Relaxed point defects in Sm4Cd2PtPdO12 (P21/c)

Each is one defect in a periodic cell, named by the atoms that it adds and removes. Nearby atoms may have rearranged, and its site needn't be the most stable one. Unless it was free, the lattice is the bulk crystal's, which may come from another functional.

Pt in place of one O atom (Cd8O47Pd4Pt5Sm16, charge +2), loosely relaxed in r2SCAN:
80
Lattice="10.9625 0 0.029 5.4378 5.9051 -7.9413 -5.4378 5.9051 7.9413" pbc="T T T"
O 4.704 5.446 -6.13
O 10.39 5.637 -6.013
Sm 13.546 6.195 -6.016
Sm 8.191 6.265 -5.904
O 12.65 4.516 -4.755
O 12.179 7.731 -4.687
O 7.182 4.683 -4.388
Cd 5.301 6.037 -4.062
O 6.525 7.838 -4.149
Cd 11.089 5.848 -3.861
Pt 2.752 8.843 -3.95
Pd 8.219 8.832 -3.929
O 9.804 3.982 -3.712
O 4.149 4.207 -3.495
O 9.163 7.087 -3.545
O 3.654 7.28 -3.062
Sm 5.147 2.667 -2.223
O 1.853 3.415 -2.199
O 1.793 9.347 -2.244
Sm 10.673 2.532 -2.147
O 7.573 3.215 -2.042
Sm 8.213 5.489 -2.024
Sm 10.661 8.416 -2.036
O 7.717 9.079 -2.02
O 5.992 6.139 -1.876
Sm 5.474 8.438 -1.864
Sm 2.911 5.512 -1.794
O 11.77 6.382 -1.792
O 10.032 4.294 -0.805
O 10.041 10.196 -0.711
O 9.399 1.174 -0.567
Pt 7.155 1.79 -0.582
O 9.333 6.972 -0.531
O 4.567 4.092 -0.42
O 4.437 9.91 -0.343
O 3.848 1.046 -0.236
Cd 2.586 2.842 -0.164
Cd 2.554 8.69 -0.216
O 3.768 6.841 -0.146
Pt 0.019 0.023 -0.001
Pd 5.48 5.859 0.025
Pt 10.959 5.881 0.005
Pd 5.527 11.771 0.044
O 7.241 4.97 0.217
Cd 8.355 8.901 0.161
O 7.234 10.764 0.264
O 1.648 4.806 0.535
O 6.398 7.635 0.461
O 1.657 10.734 0.467
Cd 8.708 3.53 0.743
O 0.932 7.485 0.734
O 0.984 1.594 0.783
O -0.878 5.323 1.736
O 4.967 5.579 1.948
Sm 7.948 6.412 1.927
Sm 5.375 9.239 1.933
Sm 5.422 3.333 1.958
Sm 0.306 9.282 2.017
O 3.221 2.684 2.084
Sm 0.475 3.357 2.142
Sm 2.763 6.305 2.05
O 3.154 8.616 2.07
O 9.092 8.419 2.206
O 9.305 2.358 2.392
O 7.349 4.477 3.081
O 6.555 7.746 3.429
O 1.832 4.72 3.628
O 0.939 7.85 3.708
Cd -0.18 5.937 3.817
Pd 2.684 8.832 3.988
Pt 8.159 8.856 3.961
Cd 5.737 5.758 4.124
O 4.509 3.922 4.225
O 3.671 7.076 4.377
O -1.118 4.084 4.667
O -1.893 7.166 4.678
Sm 2.917 5.407 5.886
Sm -2.494 5.45 6.195
O 0.704 6.375 6.16
O 6.34 6.38 6.165

Pt in place of one O atom (Cd8O47Pd4Pt5Sm16, charge +4), loosely relaxed in r2SCAN:
80
Lattice="10.9625 0 0.029 5.4378 5.9051 -7.9413 -5.4378 5.9051 7.9413" pbc="T T T"
O 4.72 5.453 -6.129
O 10.434 5.585 -6.05
Sm 8.197 6.17 -5.902
Sm 13.613 6.235 -5.739
O 12.606 4.471 -4.753
O 12.121 7.777 -4.684
O 7.167 4.632 -4.286
O 6.474 7.817 -4.177
Cd 5.347 5.985 -4.037
Pd 8.195 8.729 -3.96
Cd 11.052 5.857 -3.882
Pt 2.718 8.865 -3.941
O 9.782 3.98 -3.695
O 4.197 4.162 -3.483
O 9.122 7.02 -3.513
O 3.575 7.192 -3.183
Sm 10.755 2.604 -2.156
Sm 5.257 2.696 -2.153
O 1.934 3.378 -2.166
O 1.785 9.35 -2.214
Sm 8.202 5.466 -1.971
Sm 10.671 8.388 -2.009
O 7.617 8.998 -2.037
O 7.64 3.032 -1.885
O 5.965 6.105 -1.854
Sm 5.399 8.386 -1.902
Sm 2.908 5.492 -1.772
O 11.756 6.353 -1.821
Pt 7.639 1.324 -0.751
O 10.012 4.32 -0.793
O 9.972 10.269 -0.809
O 9.301 7.001 -0.49
O 9.566 1.525 -0.345
O 4.594 4.084 -0.349
O 4.479 10.007 -0.319
O 3.801 0.951 -0.215
O 3.754 6.935 -0.186
Cd 2.538 8.759 -0.198
Cd 2.626 2.821 -0.12
Pt 10.953 0.045 0.023
Pt 10.947 5.899 -0.012
Pd 5.496 11.77 -0.007
Pd 5.455 5.914 0.052
Cd 8.301 9.04 0.133
O 7.483 11.289 0.121
O 7.181 4.985 0.251
O 1.65 4.809 0.483
O 6.378 7.715 0.459
O 1.55 10.697 0.471
Cd 8.621 3.523 0.7
O 0.902 7.534 0.694
O 1.057 1.522 0.807
O -0.862 5.355 1.736
Sm 7.985 6.45 1.872
Sm 5.404 3.434 2.008
O 4.895 5.67 1.969
Sm 2.672 6.336 1.992
Sm 5.307 9.155 2.024
O 3.268 2.569 2.089
Sm 0.421 3.317 2.079
O 3.069 8.672 2.109
Sm 0.267 9.256 2.072
O 9.026 8.499 2.159
O 9.254 2.42 2.385
O 7.362 4.55 3.131
O 1.822 4.634 3.52
O 6.581 7.754 3.451
O 0.972 7.791 3.722
Cd -0.191 5.905 3.828
Pd 2.679 8.789 4.044
Pt 8.187 8.854 3.97
Cd 5.746 5.789 4.107
O 4.496 3.866 4.2
O 3.706 7.063 4.363
O -1.149 4.073 4.692
O -1.812 7.222 4.711
Sm 2.965 5.19 5.518
Sm -2.546 5.491 6.116
O 0.681 6.386 6.11
O 6.289 6.394 6.161

Pt in place of one O atom (Cd8O47Pd4Pt5Sm16, charge -2), loosely relaxed in r2SCAN:
80
Lattice="10.9625 0 0.029 5.4378 5.9051 -7.9413 -5.4378 5.9051 7.9413" pbc="T T T"
O 4.582 5.479 -6.171
O 10.475 5.84 -5.971
Sm 13.44 6.408 -6.011
Sm 8.207 6.295 -5.88
O 12.715 4.512 -4.931
O 7.165 4.682 -4.399
O 12.176 7.712 -4.39
Cd 5.247 6.068 -4.105
O 6.569 7.799 -4.071
Pt 2.81 8.856 -3.872
O 9.772 4.061 -3.768
Cd 11.197 5.751 -3.753
Pd 8.198 8.886 -3.801
O 4.272 4.083 -3.728
O 9.223 7.145 -3.46
O 3.69 7.271 -3
Sm 5.415 2.629 -2.369
O 1.678 3.543 -2.406
Sm 10.616 2.502 -2.273
O 1.779 9.377 -2.2
O 7.723 3.106 -2.14
Sm 8.183 5.394 -2.069
O 5.996 6.005 -1.879
Sm 10.641 8.366 -1.858
O 7.702 9.194 -1.913
Sm 3.031 5.405 -1.781
O 11.841 6.38 -1.738
Sm 5.537 8.329 -1.71
O 4.206 3.713 -0.881
O 10.101 4.29 -0.912
O 9.453 1.145 -0.62
O 10.135 10.147 -0.577
O 9.219 6.874 -0.472
Cd 2.411 2.698 -0.359
O 4.461 9.872 -0.374
Cd 2.567 8.666 -0.217
O 3.619 0.863 -0.081
O 3.803 6.796 -0.13
Pt 0.041 0.027 0.015
Pd 5.492 0.208 0.016
Pt 10.941 5.862 -0.007
Pd 5.486 5.665 0.077
Pt 6.483 2.586 0.219
O 7.203 4.591 0.188
O 7.297 11.154 0.153
Cd 8.379 9.187 0.312
Cd 8.99 3.118 0.481
O 1.637 4.817 0.541
O 6.577 8.016 0.486
O 0.806 7.566 0.643
O 1.632 10.708 0.597
O 0.905 1.639 0.826
O -0.921 5.253 1.694
Sm 7.841 6.345 1.684
Sm 5.396 9.359 1.833
O 4.958 5.465 2.049
Sm 2.822 6.305 2.015
O 3.242 8.591 1.977
Sm 0.242 9.323 2.009
O 3.084 2.725 2.161
Sm 0.529 3.385 2.245
O 9.135 8.236 2.206
O -1.567 2.352 2.446
Sm 5.282 3.257 2.483
O 7.414 4.55 3.211
O 6.497 7.771 3.403
O 1.075 7.729 3.496
O 1.834 4.762 3.664
Cd -0.3 5.98 3.736
Pd 2.72 8.828 3.883
Pt 8.158 8.838 3.881
Cd 5.814 5.781 4.203
O 3.707 7.083 4.296
O 4.433 4.049 4.537
O -1.008 4.029 4.636
O -1.905 7.233 4.732
Sm 2.676 5.622 5.92
O 0.45 6.271 5.98
Sm -2.356 5.403 6.159
O 6.464 6.445 6.232

Pt in place of one O atom (Cd8O47Pd4Pt5Sm16, charge -4), loosely relaxed in r2SCAN:
80
Lattice="10.9625 0 0.029 5.4378 5.9051 -7.9413 -5.4378 5.9051 7.9413" pbc="T T T"
Pt 5.483 5.931 -7.904
O 4.494 5.32 -6.232
Sm 13.36 6.303 -6.215
O 10.189 5.424 -6.095
Sm 8.154 6.406 -5.894
O 12.683 4.304 -5.1
O 7.021 5.136 -4.424
Cd 5.117 6.225 -4.249
O 6.514 7.999 -4.086
Cd 10.853 5.38 -3.973
O 9.933 3.56 -3.869
O 9.098 7.051 -3.579
Pt 12.363 7.232 -3.531
O 4.274 4.136 -3.411
O 3.891 7.551 -2.958
O 1.788 9.618 -2.358
O 1.745 3.557 -2.299
Sm 10.62 2.358 -2.126
Sm 8.019 5.444 -2.128
O 7.69 3.18 -1.973
Sm 10.433 8.397 -1.983
O 7.992 9.099 -2.002
Sm 3.069 5.502 -1.897
O 5.858 6.177 -1.936
Sm 5.678 8.58 -1.866
Sm 5.464 2.564 -1.846
O 11.922 6.531 -1.564
O 10.006 4.354 -0.926
O 10.114 10.257 -0.766
O 9.242 6.985 -0.477
O 9.335 1.094 -0.44
O 4.483 4.164 -0.351
O 4.271 9.567 -0.45
Cd 2.423 2.853 -0.273
Cd 2.334 8.576 -0.321
O 3.857 1.218 -0.175
O 3.63 6.74 -0.091
Pd 5.477 0.021 0.027
Pd 5.446 5.932 -0.015
O 7.186 4.993 0.09
Pt 10.893 5.893 0.053
O 7.17 10.728 0.103
Cd 8.567 3.199 0.301
O 6.462 7.685 0.324
Cd 8.523 9.104 0.426
O 1.696 10.743 0.538
O 1.549 4.797 0.61
O 6.747 2.098 0.725
O 0.899 1.651 0.88
O 0.829 7.458 0.923
O -0.981 5.303 1.738
Sm 7.907 6.372 1.763
Sm 5.251 9.077 1.779
Sm 5.448 3.435 1.877
O 5.096 5.735 1.935
O 3.176 2.812 2.025
Sm 2.858 6.229 2.09
O 3.039 8.474 2.057
Sm 0.379 3.461 2.224
Sm 0.444 9.389 2.232
O 9.351 2.317 2.323
O 9.252 8.252 2.311
O 7.386 4.47 2.946
O 6.704 7.628 3.367
O 1.883 4.783 3.66
Cd -0.279 6.181 3.73
Pt -2.506 3.108 3.925
O 0.833 7.959 3.903
Pd 2.841 2.981 3.974
Pd 2.671 8.686 4.03
Pt 8.223 8.836 3.96
O 4.684 3.735 4.094
Cd 6.013 5.558 4.364
O -0.869 4.288 4.587
O 4.122 6.622 4.576
O -1.824 7.325 4.93
Sm 2.743 5.543 5.933
O 0.588 6.279 6.066
Sm -2.237 5.443 6.31
O 6.609 6.509 6.365

Pt in place of one O atom (Cd8O47Pd4Pt5Sm16, charge +1, atomic moments summing to 0.9 μB), loosely relaxed in r2SCAN:
80
Lattice="10.9625 0 0.029 5.4378 5.9051 -7.9413 -5.4378 5.9051 7.9413" pbc="T T T"
O 4.706 5.444 -6.141
Sm 13.549 6.231 -6.063
O 10.368 5.648 -6.013
Sm 8.178 6.271 -5.897
O 12.663 4.533 -4.772
O 12.182 7.716 -4.684
O 7.184 4.692 -4.37
O 6.546 7.831 -4.167
Cd 5.286 6.048 -4.067
Pt 2.754 8.838 -3.95
Pd 8.117 2.929 -3.926
Cd 11.096 5.841 -3.86
Pd 8.239 8.834 -3.94
O 9.808 3.976 -3.689
O 4.152 4.207 -3.495
O 9.166 7.082 -3.54
O 3.661 7.29 -3.046
Sm 5.123 2.636 -2.22
O 1.837 3.415 -2.207
O 1.777 9.351 -2.249
Sm 10.654 2.512 -2.115
O 7.552 3.236 -2.008
Sm 8.201 5.487 -2.009
Sm 10.653 8.418 -2.047
O 7.739 9.088 -2.03
O 5.991 6.17 -1.877
Sm 5.492 8.459 -1.87
Sm 2.92 5.505 -1.8
O 11.774 6.386 -1.785
O 10.037 4.298 -0.796
O 10.052 10.184 -0.712
O 9.416 1.12 -0.552
Pt 7.063 1.846 -0.514
O 9.342 6.982 -0.526
O 4.545 4.122 -0.437
O 4.433 9.864 -0.356
O 3.832 1.05 -0.264
Cd 2.586 2.851 -0.167
Cd 2.541 8.68 -0.219
O 3.743 6.826 -0.133
Pd 5.482 5.884 0.025
Pt 10.964 5.885 0.008
Pd 5.499 11.766 0.037
O 7.254 5.021 0.218
Cd 8.36 8.911 0.164
O 7.211 10.76 0.266
O 1.646 4.806 0.541
O 6.4 7.655 0.463
O 1.689 10.714 0.494
Cd 8.695 3.506 0.727
O 0.989 1.595 0.766
O 0.932 7.484 0.759
O -0.869 5.328 1.748
Sm 5.456 3.327 1.923
O 4.971 5.58 1.944
Sm 7.957 6.414 1.935
Sm 5.373 9.253 1.924
Sm 0.313 9.292 2.033
O 3.247 2.681 2.072
Sm 0.474 3.346 2.138
Sm 2.773 6.307 2.055
O 3.159 8.613 2.094
O 9.095 8.43 2.202
O 9.33 2.352 2.401
O 7.352 4.471 3.068
O 6.551 7.753 3.417
O 1.846 4.711 3.604
O 0.936 7.859 3.727
Cd -0.154 5.929 3.839
Pt 8.158 8.863 3.956
Cd 5.736 5.755 4.121
O 4.529 3.914 4.204
O 3.671 7.077 4.392
O -1.914 7.151 4.65
O -1.119 4.078 4.658
Sm 2.884 5.444 5.924
O 0.663 6.278 6.103
Sm -2.476 5.43 6.189
O 6.364 6.372 6.152
Pt -5.392 5.906 7.927

Pt in place of one O atom (Cd8O47Pd4Pt5Sm16, charge +3, atomic moments summing to 0.9 μB), loosely relaxed in r2SCAN:
80
Lattice="10.9625 0 0.029 5.4378 5.9051 -7.9413 -5.4378 5.9051 7.9413" pbc="T T T"
O 4.711 5.452 -6.125
O 10.41 5.589 -6.022
Sm 8.192 6.178 -5.903
Sm 13.604 6.258 -5.781
O 12.623 4.474 -4.787
O 12.118 7.775 -4.673
O 7.165 4.632 -4.29
O 6.483 7.803 -4.181
Cd 5.33 5.987 -4.037
Pd 8.192 8.734 -3.954
Cd 11.066 5.844 -3.878
Pt 2.716 8.869 -3.939
O 9.783 3.979 -3.709
O 4.197 4.152 -3.478
O 9.129 7.029 -3.511
O 3.573 7.204 -3.161
Sm 10.748 2.599 -2.17
O 1.919 3.395 -2.182
O 1.762 9.364 -2.227
Sm 5.267 2.683 -2.143
Sm 8.199 5.476 -1.977
Sm 10.663 8.394 -2.016
O 7.615 8.995 -2.028
O 7.65 3.066 -1.911
O 5.955 6.091 -1.854
Sm 5.39 8.389 -1.88
Sm 2.91 5.487 -1.777
O 11.76 6.361 -1.816
Pt 7.678 1.364 -0.784
O 10.007 4.336 -0.814
O 9.975 10.268 -0.816
O 9.302 7.011 -0.487
O 9.614 1.575 -0.331
O 4.596 4.068 -0.344
O 4.455 9.891 -0.336
O 3.769 0.956 -0.181
O 3.744 6.882 -0.166
Cd 2.523 8.727 -0.214
Cd 2.611 2.816 -0.138
Pd 5.508 0.026 0.031
Pt 10.962 0.048 0.025
Pt 10.943 5.9 -0.01
Pd 5.457 5.893 0.054
Cd 8.3 9.062 0.145
O 7.508 11.33 0.097
O 7.197 4.986 0.24
O 1.639 4.8 0.487
O 6.388 7.698 0.455
O 1.556 10.681 0.476
Cd 8.637 3.525 0.702
O 0.903 7.52 0.713
O 1.059 1.521 0.822
O -0.865 5.352 1.737
Sm 7.977 6.451 1.869
Sm 5.399 3.411 2.004
O 4.907 5.647 1.974
Sm 2.681 6.325 2
Sm 5.287 9.176 1.979
O 3.254 2.589 2.094
Sm 0.425 3.313 2.087
O 3.064 8.656 2.103
Sm 0.276 9.263 2.071
O 9.036 8.488 2.158
O 9.264 2.421 2.397
O 7.358 4.538 3.112
O 6.575 7.756 3.431
O 1.814 4.636 3.53
O 0.971 7.791 3.717
Cd -0.199 5.912 3.837
Pd 2.682 8.789 4.035
Pt 8.183 8.854 3.962
Cd 5.764 5.78 4.123
O 4.491 3.873 4.198
O 3.708 7.054 4.352
O -1.146 4.076 4.687
O -1.823 7.222 4.726
Sm 2.94 5.195 5.537
O 0.665 6.407 6.113
Sm -2.509 5.465 6.161
O 6.319 6.407 6.168

Pt in place of one O atom (Cd8O47Pd4Pt5Sm16, charge -1, atomic moments summing to 0.9 μB), loosely relaxed in r2SCAN:
80
Lattice="10.9625 0 0.029 5.4378 5.9051 -7.9413 -5.4378 5.9051 7.9413" pbc="T T T"
O 4.611 5.49 -6.156
O 10.449 5.798 -5.991
Sm 13.458 6.373 -6.022
Sm 8.199 6.287 -5.921
O 12.707 4.526 -4.859
O 7.195 4.693 -4.417
O 12.175 7.703 -4.417
Cd 5.273 6.052 -4.107
O 6.553 7.812 -4.089
Pt 2.792 8.855 -3.887
O 9.82 4.016 -3.774
Cd 11.143 5.784 -3.784
Pd 8.186 8.881 -3.813
O 4.262 4.095 -3.658
O 9.215 7.152 -3.461
O 3.689 7.27 -3.047
Sm 5.415 2.627 -2.325
O 1.76 3.468 -2.323
Sm 10.649 2.501 -2.231
O 1.787 9.357 -2.197
O 7.702 3.144 -2.142
Sm 8.189 5.414 -2.067
Sm 2.981 5.439 -1.856
O 6.002 6.046 -1.892
Sm 10.654 8.389 -1.868
O 7.666 9.173 -1.929
O 11.81 6.374 -1.752
Sm 5.484 8.365 -1.777
O 10.09 4.31 -0.909
O 4.343 3.939 -0.748
O 9.43 1.143 -0.585
O 10.079 10.149 -0.571
O 9.233 6.891 -0.465
O 4.483 9.884 -0.372
Cd 2.53 2.797 -0.268
O 3.766 6.802 -0.182
Cd 2.579 8.693 -0.199
O 3.675 0.934 -0.14
Pt 0.034 0.023 0.006
Pd 5.512 0.178 0.013
Pd 5.457 5.718 0.028
Pt 10.946 5.871 0
Pt 6.485 2.555 0.229
O 7.168 4.616 0.201
Cd 8.313 9.043 0.247
O 7.268 11.03 0.199
Cd 8.971 3.133 0.467
O 1.634 4.815 0.541
O 6.484 7.775 0.473
O 1.64 10.709 0.558
O 0.841 7.552 0.671
O 0.936 1.641 0.779
O -0.892 5.278 1.719
Sm 7.903 6.301 1.766
Sm 5.423 9.328 1.845
O 4.926 5.476 1.989
Sm 2.782 6.317 2.013
O 3.269 8.587 1.988
Sm 0.23 9.323 2.002
O 3.09 2.719 2.157
Sm 0.515 3.373 2.215
O 9.098 8.285 2.187
O -1.59 2.369 2.423
Sm 5.288 3.264 2.477
O 7.376 4.547 3.226
O 6.533 7.758 3.391
O 1.054 7.779 3.536
O 1.83 4.754 3.649
Cd -0.228 5.956 3.785
Pd 2.732 8.837 3.893
Pt 8.172 8.835 3.903
Cd 5.749 5.805 4.165
O 3.702 7.086 4.324
O 4.415 4.046 4.525
O -1.046 4.043 4.643
O -1.871 7.219 4.71
Sm 2.721 5.588 5.957
O 0.512 6.273 5.995
Sm -2.392 5.422 6.155
O 6.421 6.402 6.198

Pt in place of one Sm atom (Cd8O48Pd4Pt5Sm15, charge +1), loosely relaxed in r2SCAN:
80
Lattice="10.9625 0 0.029 5.4378 5.9051 -7.9413 -5.4378 5.9051 7.9413" pbc="T T T"
O 4.515 5.444 -6.126
O 10.297 5.624 -5.991
Sm 8.134 6.279 -5.935
Pt 13.685 6.264 -5.543
O 12.765 4.587 -4.771
O 12.189 7.581 -4.824
O 7.264 4.68 -4.416
O 6.467 7.909 -4.202
Cd 5.452 5.945 -4.011
Pt 13.648 8.766 -4.033
Cd 11.01 5.9 -3.9
Pd 8.219 8.874 -3.925
O 9.876 3.983 -3.654
O 3.4 6.889 -3.699
O 4.368 4.06 -3.433
O 9.129 7.138 -3.397
O 1.968 3.36 -2.17
O 1.846 9.203 -2.249
Sm 10.773 2.56 -2.092
O 7.644 3.184 -2.075
Sm 5.438 2.563 -1.962
O 7.733 9.241 -1.974
Sm 2.892 5.446 -1.878
Sm 8.294 5.441 -1.91
O 6.113 6.236 -1.889
Sm 10.605 8.425 -1.905
Sm 5.604 8.518 -1.881
O 11.687 6.296 -1.808
O 9.484 1.2 -0.716
O 9.958 10.25 -0.713
O 9.993 4.195 -0.604
O 4.493 4.24 -0.475
O 3.847 7.021 -0.494
O 9.264 6.978 -0.381
O 4.731 10.037 -0.311
O 3.701 0.849 -0.243
Cd 2.635 8.816 -0.153
Cd 2.674 2.829 -0.103
Pt 10.925 0.02 0.033
Pt 10.93 5.873 0.043
Pd 5.486 5.956 -0.022
Pd 5.527 0.095 0.11
Cd 8.214 2.797 0.134
O 6.11 1.992 0.284
O 7.134 4.85 0.318
Cd 8.261 9.223 0.307
O 1.641 4.799 0.493
O 6.453 7.73 0.454
O 1.536 10.658 0.594
O 7.432 11.347 0.599
O 0.913 7.55 0.662
O 0.958 1.614 0.752
Sm 8.036 6.356 1.826
Sm 5.492 3.432 1.934
O -0.788 5.443 1.853
O 4.883 5.701 1.879
Sm 0.249 3.35 2.042
Sm 2.67 6.305 2.012
O 3.25 8.578 2.044
Sm 5.407 9.236 1.989
O 9.045 2.281 2.125
O 3.306 2.651 2.114
Sm 0.269 9.25 2.101
O 9.091 8.425 2.182
O 7.376 4.582 3.268
O 6.654 7.776 3.422
O 1.823 4.696 3.513
O 1.091 7.773 3.656
Cd -0.105 5.895 3.94
Pt -2.674 8.87 3.938
Pd 2.759 8.837 3.97
Cd 5.657 5.829 4.083
O 4.549 3.886 4.251
O 3.738 7.1 4.357
O -1.163 3.934 4.586
O -1.786 7.218 4.719
Sm 2.83 5.633 5.94
Sm -2.499 5.437 6.017
O 0.627 6.189 6.114
O 6.361 6.313 6.188

Pt in place of one Sm atom (Cd8O48Pd4Pt5Sm15, charge -1), loosely relaxed in r2SCAN:
80
Lattice="10.9625 0 0.029 5.4378 5.9051 -7.9413 -5.4378 5.9051 7.9413" pbc="T T T"
Pd 10.938 5.897 -7.863
Pt 13.591 6.51 -6.49
O 4.415 5.529 -6.268
O 10.271 5.538 -6.026
Sm 8.131 6.296 -5.827
O 12.64 4.372 -4.737
O 7.157 4.726 -4.343
Cd 5.098 6.062 -4.186
O 6.494 7.794 -4.23
O 11.842 8.019 -4.156
Cd 11.301 5.921 -4.057
Pd 8.164 2.973 -3.978
Pt 2.693 8.845 -3.9
Pd 8.174 8.862 -3.935
O 9.827 4.061 -3.697
O 4.337 4.039 -3.513
O 9.135 7.117 -3.521
O 3.609 7.269 -3.05
Sm 10.827 2.607 -2.242
O 7.615 3.203 -2.066
O 2.014 3.368 -2.142
Sm 10.701 8.404 -2.085
O 1.893 9.395 -2.112
Sm 5.422 2.592 -2.012
Sm 8.246 5.472 -2.048
O 7.62 9.162 -2.025
O 6.001 6.113 -1.909
Sm 5.466 8.39 -1.914
Sm 2.947 5.478 -1.8
O 11.776 6.316 -1.777
O 9.587 1.202 -0.928
O 10.034 10.238 -0.801
O 10.043 4.247 -0.747
O 9.31 6.98 -0.525
O 4.547 4.112 -0.417
O 4.596 10.042 -0.444
O 3.78 0.972 -0.206
O 3.79 6.909 -0.195
Cd 2.608 2.843 -0.054
Cd 2.572 8.816 -0.086
Pt 10.974 0.04 -0.026
Pd 5.499 5.865 0.013
Pt 10.946 5.886 0.025
Cd 8.413 2.909 0.056
Cd 8.376 8.998 0.148
O 7.196 4.812 0.272
O 6.443 7.643 0.433
O 7.294 10.935 0.352
O 1.619 4.803 0.564
O 6.469 1.646 0.734
O 1.514 10.694 0.705
O 0.931 1.622 0.809
O 0.898 7.532 0.77
O -0.859 5.411 1.792
Sm 7.978 6.299 1.844
O 4.982 5.63 1.939
Sm 2.769 6.318 2.034
Sm 5.493 9.222 1.972
O 3.325 2.68 2.119
Sm 0.201 3.35 2.138
Sm 5.531 3.365 2.054
O 3.266 8.618 2.064
Sm 0.185 9.307 2.136
O 9.038 8.36 2.174
O 9.009 2.299 2.297
O 7.35 4.579 3.255
O 1.794 4.706 3.523
O 6.606 7.71 3.477
O 1.033 7.851 3.688
Cd -0.081 5.955 3.849
Pt 8.245 8.802 3.984
Cd 5.695 5.788 4.197
O 4.377 4.045 4.318
O 3.697 7.103 4.272
O -1.012 3.952 4.456
O -1.693 7.205 4.725
Sm 2.825 5.544 5.879
Sm -2.348 5.48 6.054
O 0.629 6.249 6.114
O 6.52 6.383 6.193

Pt in place of one Cd atom (Cd7O48Pd4Pt5Sm16, charge +2), loosely relaxed in r2SCAN:
80
Lattice="10.9625 0 0.029 5.4378 5.9051 -7.9413 -5.4378 5.9051 7.9413" pbc="T T T"
Pt 5.452 5.918 -7.863
Sm 13.482 6.328 -6.068
O 10.346 5.607 -6.04
O 4.736 5.568 -5.897
Sm 8.165 6.31 -5.944
O 12.722 4.573 -4.74
O 12.125 7.735 -4.588
O 7.113 4.815 -4.392
O 6.389 7.716 -4.29
Pt 2.745 3.001 -3.994
Pt 2.771 8.813 -4.01
Pd 8.142 2.966 -3.925
Pt 5.405 5.924 -3.941
Cd 11.073 5.861 -3.886
Pd 8.172 8.809 -3.948
O 9.833 4.008 -3.611
O 9.164 7.11 -3.485
O 4.413 4.175 -3.413
O 3.772 7.083 -3.336
O 1.909 3.396 -2.188
O 1.936 9.225 -2.191
O 7.638 9.125 -2.054
Sm 10.73 2.535 -2.048
O 7.615 3.232 -2.035
Sm 8.334 5.48 -1.976
O 6.078 6.192 -2.021
Sm 10.716 8.455 -2.013
Sm 5.439 2.513 -1.929
Sm 5.452 8.499 -1.929
Sm 2.892 5.484 -1.84
O 11.742 6.353 -1.8
O 10.043 4.253 -0.686
O 10.046 10.145 -0.561
O 9.342 1.079 -0.471
O 9.341 6.999 -0.495
O 4.543 4.14 -0.44
O 4.537 10.054 -0.436
O 3.77 0.987 -0.29
O 3.777 6.919 -0.292
Cd 2.646 2.881 -0.119
Cd 2.623 8.798 -0.102
Pt 0.007 5.903 -0.002
Pd 5.474 5.896 -0.038
Cd 8.32 3.021 0.125
Cd 8.291 8.907 0.138
O 7.19 4.92 0.266
O 7.199 10.822 0.261
O 6.39 1.76 0.419
O 6.391 7.657 0.429
O 1.657 4.827 0.509
O 1.639 10.718 0.563
O 0.964 1.667 0.696
O 0.96 7.518 0.735
O -0.806 5.468 1.803
Sm 5.504 3.321 1.947
O 4.983 5.653 1.873
Sm 8.019 6.315 1.898
Sm 2.729 6.304 2.01
Sm 5.472 9.249 1.978
O 3.313 2.661 2.093
Sm 0.254 3.385 2.055
O 3.261 8.608 2.105
Sm 0.239 9.264 2.056
O 9.087 2.53 2.152
O 9.064 8.435 2.181
O 7.324 4.54 3.297
O 1.801 4.663 3.507
O 6.674 7.78 3.48
O 1.016 7.868 3.71
Cd -0.097 5.965 3.868
Cd 5.619 5.829 4.084
O 4.389 3.967 4.296
O 3.691 7.154 4.423
O -1.086 4.031 4.533
O -1.774 7.258 4.715
Sm -2.495 5.468 6.041
Sm 2.8 5.499 5.981
O 0.606 6.156 6.046
O 6.249 6.257 6.196
Pd 0.039 5.896 7.945

Pt in place of one Cd atom (Cd7O48Pd4Pt5Sm16, charge +1, atomic moments summing to 0.9 μB), loosely relaxed in r2SCAN:
80
Lattice="10.9625 0 0.029 5.4378 5.9051 -7.9413 -5.4378 5.9051 7.9413" pbc="T T T"
Pt 5.456 5.918 -7.857
Sm 13.469 6.34 -6.057
O 10.346 5.618 -6.033
O 4.712 5.571 -5.912
Sm 8.156 6.311 -5.914
O 12.747 4.593 -4.718
O 12.098 7.752 -4.569
O 7.08 4.841 -4.358
O 6.365 7.736 -4.29
Pt 2.751 2.997 -3.994
Pt 5.372 5.958 -3.961
Pt 2.743 8.835 -3.998
Pd 8.186 2.947 -3.945
Cd 11.075 5.859 -3.87
Pd 8.163 8.804 -3.949
O 9.88 3.999 -3.634
O 9.148 7.093 -3.495
O 4.428 4.153 -3.44
O 3.708 7.145 -3.296
O 1.901 3.393 -2.192
O 1.908 9.26 -2.185
Sm 10.712 2.509 -2.071
O 7.63 9.118 -2.052
O 7.649 3.206 -2.033
Sm 8.307 5.456 -2.004
O 6.058 6.198 -2.038
Sm 10.705 8.447 -2.017
Sm 5.477 2.525 -1.947
Sm 2.905 5.48 -1.861
Sm 5.438 8.496 -1.932
O 11.758 6.362 -1.789
O 10.049 4.251 -0.699
O 10.046 10.155 -0.585
O 9.344 1.077 -0.462
O 4.542 4.136 -0.459
O 9.33 6.988 -0.509
O 4.535 10.061 -0.435
O 3.773 0.994 -0.277
O 3.768 6.914 -0.301
Cd 2.637 2.882 -0.126
Pd 5.467 5.896 -0.05
Cd 2.611 8.793 -0.103
Pt 0.005 5.905 -0.001
Cd 8.333 3.026 0.131
Cd 8.303 8.912 0.134
O 7.187 4.921 0.245
O 7.19 10.813 0.291
O 6.398 1.763 0.43
O 6.387 7.661 0.417
O 1.653 4.831 0.525
O 1.637 10.714 0.59
O 0.966 1.662 0.716
O 0.945 7.526 0.746
O -0.824 5.465 1.796
Sm 5.495 3.327 1.944
O 4.986 5.648 1.86
Sm 8.003 6.326 1.875
Sm 2.74 6.313 2.04
Sm 5.485 9.26 1.98
O 3.305 2.664 2.09
Sm 0.248 3.391 2.053
O 3.302 8.592 2.077
Sm 0.254 9.276 2.103
O 9.075 2.536 2.169
O 9.072 8.435 2.178
O 7.312 4.558 3.26
O 1.785 4.655 3.512
O 6.681 7.781 3.466
O 1.046 7.835 3.694
Cd -0.104 5.965 3.864
Cd 5.647 5.804 4.097
O 4.393 3.948 4.291
O 3.782 7.006 4.432
O -1.104 4.043 4.538
O -1.77 7.258 4.719
Sm 2.818 5.493 5.964
Sm -2.482 5.483 6.056
O 0.613 6.162 6.051
O 6.293 6.272 6.22
Pd 0.041 5.901 7.951
